Relaxed point defects in TaHfSc2N4 (P-6m2)

Each is one defect in a periodic cell, named by the atoms that it adds and removes. Nearby atoms may have rearranged, and its site needn't be the most stable one. Unless it was free, the lattice is the bulk crystal's, which may come from another functional.

One N vacancy (Hf9N35Sc18Ta9, net moment 1 μB), relaxed in r2SCAN:
71
Lattice="-9.3149 0 0 4.6575 -8.067 0 0 0 10.6129" pbc="T T T"
Ta 1.552 -6.272 0.003
Ta -6.212 -3.587 0.003
Ta -3.105 -3.603 0.009
Ta 0.002 -3.587 0.003
Ta -4.673 -0.888 0.009
Ta -1.537 -0.888 0.009
N 0 -7.161 1.312
N 3.105 -7.161 1.312
N -4.665 -4.486 1.312
N -1.545 -4.486 1.312
N 1.552 -4.482 1.311
N -6.218 -1.797 1.312
N -3.105 -1.793 1.31
N 0.008 -1.797 1.312
Sc 1.552 -8.061 2.633
Sc -6.207 -5.38 2.641
Sc -0.003 -5.38 2.641
Sc -7.762 -2.686 2.641
Sc -4.663 -2.692 2.633
Sc -1.547 -2.692 2.633
Sc -3.105 -5.322 2.681
Sc -6.162 -0.028 2.681
Sc -0.048 -0.028 2.681
N -4.656 -6.275 3.917
N -1.554 -6.275 3.917
N 1.552 -6.275 3.927
N -6.209 -3.585 3.927
N -3.105 -3.587 3.921
N -0.001 -3.585 3.927
N -7.762 -0.895 3.917
N -4.659 -0.895 3.921
N -1.551 -0.895 3.921
Hf -3.105 -7.171 5.292
Hf 0.001 -7.167 5.306
Hf 3.104 -7.167 5.306
Hf -4.661 -4.483 5.306
Hf -1.549 -4.483 5.306
Hf 1.552 -4.482 5.301
Hf -6.213 -1.795 5.306
Hf -3.105 -1.793 5.301
Hf 0.003 -1.795 5.306
N -4.656 -6.275 6.686
N -1.554 -6.275 6.686
N 1.552 -6.276 6.685
N -6.209 -3.585 6.685
N -3.105 -3.585 6.686
N -0.001 -3.585 6.685
N -7.762 -0.894 6.686
N -4.658 -0.896 6.686
N -1.552 -0.896 6.686
Sc -4.649 -8.062 7.976
Sc -1.561 -8.062 7.976
Sc -3.105 -5.388 7.976
Sc 0.003 -5.376 7.965
Sc 3.102 -5.376 7.965
Sc -4.655 -2.688 7.971
Sc -1.554 -2.688 7.971
Sc 1.552 -2.693 7.965
Sc -3.105 -0.002 7.971
N -3.105 -7.171 9.338
N -0.003 -7.169 9.298
N 3.108 -7.169 9.298
N -4.657 -4.485 9.298
N -1.552 -4.485 9.298
N 1.552 -4.482 9.296
N -6.213 -1.791 9.298
N -3.105 -1.793 9.309
N 0.003 -1.791 9.298
Ta -4.682 -6.26 10.6
Ta -1.528 -6.26 10.6
Ta -7.762 -0.925 10.6
